Relaxed crystal structures

RhGeO2 (R-3m), relaxed in r2SCAN:
{"group": "R-3m", "cell": {"a": 3.054, "c": 18.81}, "sites": [["Ge", "3a", 0, 0, 0], ["Rh", "3b", 0, 0, 0.5], ["O", "6c", 0, 0, 0.1121]]}
